Relaxed surfaces of GaIr2O6 (P321)

Miller indices refer to the conventional cell with roughly a = 8.8 Å, c = 4.3 Å. A slab's termination, or an adsorbate's site, needn't be the most stable one. Unless it was free, the lattice is the bulk crystal's, which may come from another functional.

A (10-10) slab with H added as an adsorbate (Ga12HIr24O72, net moment 0.9 μB), relaxed in r2SCAN with the first 54 atoms held:
109
Lattice="8.5012 0 0 0 8.6551 0 0 0 28.6643" pbc="T T F"
O 0.949 1.37 5.877
O 5.199 1.37 5.877
O 1.46 7.082 5.931
O 5.71 7.082 5.931
O 1.172 4.224 6.09
O 5.423 4.224 6.09
Ga 1.983 0.037 6.779
Ga 6.233 0.037 6.779
Ir 0.171 2.788 6.798
Ir 4.422 2.788 6.798
Ir 2.093 5.669 6.98
Ir 6.344 5.669 6.98
O 3.098 1.478 7.543
O 7.349 1.478 7.543
O 3.298 4.255 7.69
O 7.548 4.255 7.69
O 3.19 7.267 7.66
O 7.44 7.267 7.66
O 1.078 0.13 8.455
O 5.328 0.13 8.455
O 0.991 2.941 8.561
O 5.242 2.941 8.561
O 1.066 5.816 8.613
O 5.317 5.816 8.613
Ir 2.142 1.555 9.32
Ir 6.393 1.555 9.32
Ir 0.007 7.345 9.311
Ir 4.258 7.345 9.311
Ga 4.188 4.351 9.374
Ga 8.438 4.351 9.374
O 3.243 5.822 10.109
O 7.494 5.822 10.109
O 3.19 0.127 10.17
O 7.44 0.127 10.17
O 3.235 2.927 10.247
O 7.486 2.927 10.247
O 1.003 4.28 10.99
O 5.254 4.28 10.99
O 1.126 7.27 10.959
O 5.377 7.27 10.959
O 1.143 1.458 11.06
O 5.394 1.458 11.06
Ir 2.125 5.721 11.736
Ir 6.375 5.721 11.736
Ga 2.156 0.005 11.832
Ga 6.407 0.005 11.832
Ir 0.014 2.828 11.933
Ir 4.265 2.828 11.933
O 3.18 7.167 12.547
O 7.431 7.167 12.547
O 3.137 4.272 12.679
O 7.387 4.272 12.679
O 3.199 1.358 12.771
O 7.449 1.358 12.771
O 1.077 5.685 13.394
O 5.325 5.683 13.392
O 1.138 8.603 13.487
O 5.388 8.601 13.487
O 1.095 2.84 13.62
O 5.344 2.836 13.619
Ir 0.012 7.156 14.232
Ir 4.258 7.154 14.227
Ga 2.123 4.331 14.336
Ga 6.368 4.327 14.328
Ir 2.15 1.395 14.432
Ir 6.402 1.391 14.432
O 3.131 5.786 15.105
O 7.384 5.783 15.095
O 3.159 2.939 15.21
O 7.407 2.937 15.2
O 3.267 8.605 15.171
O 7.525 8.606 15.176
O 1.035 7.251 15.923
O 5.283 7.254 15.906
O 1.09 4.445 15.994
O 5.338 4.446 15.99
O 1.037 1.492 16.068
O 5.291 1.493 16.066
Ga 0.083 0.025 16.802
Ga 4.325 0.022 16.778
Ir 2.13 5.876 16.846
Ir 6.38 5.889 16.822
Ir 0.01 3.013 16.854
Ir 4.27 3.016 16.866
O 3.207 1.495 17.562
O 7.46 1.494 17.557
O 3.267 7.268 17.602
O 7.531 7.267 17.6
O 3.197 4.451 17.712
O 7.445 4.466 17.683
O 5.202 8.543 18.447
O 0.976 8.574 18.493
O 1.06 2.935 18.564
O 5.34 2.919 18.57
O 1.182 5.784 18.627
O 5.406 5.804 18.587
Ir 2.195 1.32 19.21
Ir 6.404 1.274 19.177
Ga 6.503 4.377 19.325
Ga 2.322 4.353 19.393
Ir 4.101 7.115 19.363
Ir 8.351 7.089 19.36
H 8.267 2.875 19.759
O 7.346 2.817 20.109
O 3.114 8.535 20.102
O 7.324 8.514 20.059
O 2.827 2.741 20.259
O 3.344 5.686 20.292
O 7.548 5.666 20.27

A (10-10) slab with H added as an adsorbate (Ga12HIr24O72, net moment 0.7 μB), relaxed in r2SCAN with the first 54 atoms held:
109
Lattice="8.5012 0 0 0 8.6551 0 0 0 28.6643" pbc="T T F"
O 0.949 1.37 5.877
O 5.199 1.37 5.877
O 1.46 7.082 5.931
O 5.71 7.082 5.931
O 1.172 4.224 6.09
O 5.423 4.224 6.09
Ga 1.983 0.037 6.779
Ga 6.233 0.037 6.779
Ir 0.171 2.788 6.798
Ir 4.422 2.788 6.798
Ir 2.093 5.669 6.98
Ir 6.344 5.669 6.98
O 3.098 1.478 7.543
O 7.349 1.478 7.543
O 3.298 4.255 7.69
O 7.548 4.255 7.69
O 3.19 7.267 7.66
O 7.44 7.267 7.66
O 1.078 0.13 8.455
O 5.328 0.13 8.455
O 0.991 2.941 8.561
O 5.242 2.941 8.561
O 1.066 5.816 8.613
O 5.317 5.816 8.613
Ir 2.142 1.555 9.32
Ir 6.393 1.555 9.32
Ir 0.007 7.345 9.311
Ir 4.258 7.345 9.311
Ga 4.188 4.351 9.374
Ga 8.438 4.351 9.374
O 3.243 5.822 10.109
O 7.494 5.822 10.109
O 3.19 0.127 10.17
O 7.44 0.127 10.17
O 3.235 2.927 10.247
O 7.486 2.927 10.247
O 1.003 4.28 10.99
O 5.254 4.28 10.99
O 1.126 7.27 10.959
O 5.377 7.27 10.959
O 1.143 1.458 11.06
O 5.394 1.458 11.06
Ir 2.125 5.721 11.736
Ir 6.375 5.721 11.736
Ga 2.156 0.005 11.832
Ga 6.407 0.005 11.832
Ir 0.014 2.828 11.933
Ir 4.265 2.828 11.933
O 3.18 7.167 12.547
O 7.431 7.167 12.547
O 3.137 4.272 12.679
O 7.387 4.272 12.679
O 3.199 1.358 12.771
O 7.449 1.358 12.771
O 1.077 5.682 13.393
O 5.328 5.688 13.395
O 1.138 8.6 13.484
O 5.387 8.604 13.486
O 1.094 2.837 13.618
O 5.345 2.841 13.62
Ir 0.009 7.153 14.223
Ir 4.262 7.159 14.233
Ga 2.123 4.327 14.332
Ga 6.373 4.331 14.335
Ir 2.15 1.393 14.431
Ir 6.398 1.396 14.431
O 3.136 5.786 15.099
O 7.382 5.789 15.103
O 3.15 2.939 15.213
O 7.408 2.941 15.214
O 3.27 8.608 15.176
O 7.516 8.604 15.164
O 1.036 7.255 15.904
O 5.281 7.256 15.926
O 1.088 4.454 15.989
O 5.339 4.452 15.989
O 1.041 1.495 16.065
O 5.283 1.49 16.066
Ga 0.072 0.022 16.763
Ga 4.319 0.031 16.805
Ir 2.131 5.892 16.826
Ir 6.381 5.881 16.843
Ir 0.027 3.023 16.864
Ir 4.269 3.014 16.863
O 3.22 1.504 17.584
O 7.479 1.49 17.567
O 3.271 7.276 17.61
O 7.517 7.278 17.598
O 3.203 4.471 17.693
O 7.457 4.465 17.709
O 0.961 8.551 18.435
O 5.367 2.946 18.483
O 5.221 8.582 18.492
O 1.098 2.93 18.556
O 1.156 5.814 18.591
O 5.431 5.793 18.62
Ir 2.124 1.26 19.192
Ir 6.429 1.348 19.182
Ga 2.268 4.398 19.325
Ga 6.555 4.37 19.384
Ir 4.105 7.102 19.368
Ir 8.348 7.134 19.364
O 3.071 8.52 20.095
O 7.366 8.567 20.095
O 3.033 2.836 20.159
O 7.042 2.764 20.257
O 3.299 5.678 20.288
O 7.578 5.712 20.289
H 3.061 2.762 21.119

A (10-10) slab with CH3 added as an adsorbate (CGa12H3Ir24O72, net moment 0.6 μB), relaxed in r2SCAN with the first 54 atoms held:
112
Lattice="8.5012 0 0 0 8.6551 0 0 0 28.6643" pbc="T T F"
O 0.949 1.37 5.877
O 5.199 1.37 5.877
O 1.46 7.082 5.931
O 5.71 7.082 5.931
O 1.172 4.224 6.09
O 5.423 4.224 6.09
Ga 1.983 0.037 6.779
Ga 6.233 0.037 6.779
Ir 0.171 2.788 6.798
Ir 4.422 2.788 6.798
Ir 2.093 5.669 6.98
Ir 6.344 5.669 6.98
O 3.098 1.478 7.543
O 7.349 1.478 7.543
O 3.298 4.255 7.69
O 7.548 4.255 7.69
O 3.19 7.267 7.66
O 7.44 7.267 7.66
O 1.078 0.13 8.455
O 5.328 0.13 8.455
O 0.991 2.941 8.561
O 5.242 2.941 8.561
O 1.066 5.816 8.613
O 5.317 5.816 8.613
Ir 2.142 1.555 9.32
Ir 6.393 1.555 9.32
Ir 0.007 7.345 9.311
Ir 4.258 7.345 9.311
Ga 4.188 4.351 9.374
Ga 8.438 4.351 9.374
O 3.243 5.822 10.109
O 7.494 5.822 10.109
O 3.19 0.127 10.17
O 7.44 0.127 10.17
O 3.235 2.927 10.247
O 7.486 2.927 10.247
O 1.003 4.28 10.99
O 5.254 4.28 10.99
O 1.126 7.27 10.959
O 5.377 7.27 10.959
O 1.143 1.458 11.06
O 5.394 1.458 11.06
Ir 2.125 5.721 11.736
Ir 6.375 5.721 11.736
Ga 2.156 0.005 11.832
Ga 6.407 0.005 11.832
Ir 0.014 2.828 11.933
Ir 4.265 2.828 11.933
O 3.18 7.167 12.547
O 7.431 7.167 12.547
O 3.137 4.272 12.679
O 7.387 4.272 12.679
O 3.199 1.358 12.771
O 7.449 1.358 12.771
O 1.077 5.683 13.393
O 5.328 5.687 13.395
O 1.139 8.601 13.485
O 5.387 8.604 13.486
O 1.095 2.837 13.618
O 5.344 2.841 13.621
Ir 0.009 7.153 14.223
Ir 4.262 7.159 14.233
Ga 2.124 4.327 14.331
Ga 6.372 4.331 14.336
Ir 2.151 1.393 14.431
Ir 6.397 1.396 14.431
O 3.137 5.785 15.098
O 7.382 5.789 15.103
O 3.151 2.938 15.214
O 7.408 2.941 15.213
O 3.272 8.609 15.177
O 7.516 8.605 15.164
O 1.037 7.255 15.903
O 5.282 7.256 15.925
O 5.339 4.448 15.994
O 1.089 4.455 15.986
O 1.043 1.495 16.065
O 5.284 1.492 16.07
Ga 0.072 0.023 16.762
Ga 4.324 0.029 16.805
Ir 2.132 5.891 16.825
Ir 6.381 5.881 16.842
Ir 0.028 3.023 16.861
Ir 4.265 3.013 16.868
O 3.224 1.495 17.595
O 7.48 1.493 17.565
O 3.273 7.275 17.609
O 7.517 7.278 17.597
O 3.2 4.471 17.696
O 7.456 4.463 17.707
O 0.964 8.546 18.432
O 1.104 2.933 18.548
O 5.345 2.942 18.514
O 5.226 8.579 18.493
O 1.157 5.814 18.591
O 5.431 5.793 18.617
Ir 2.12 1.268 19.19
Ir 6.436 1.346 19.186
Ga 2.263 4.404 19.332
Ga 6.562 4.369 19.381
Ir 4.107 7.106 19.368
Ir 8.352 7.131 19.361
O 3.079 8.521 20.097
O 7.376 8.567 20.094
O 2.9 2.839 20.225
O 7.078 2.765 20.243
O 3.308 5.675 20.288
O 7.576 5.713 20.29
H 4.606 2.169 21.181
C 3.675 2.697 21.408
H 3.911 3.692 21.784
H 3.12 2.134 22.159
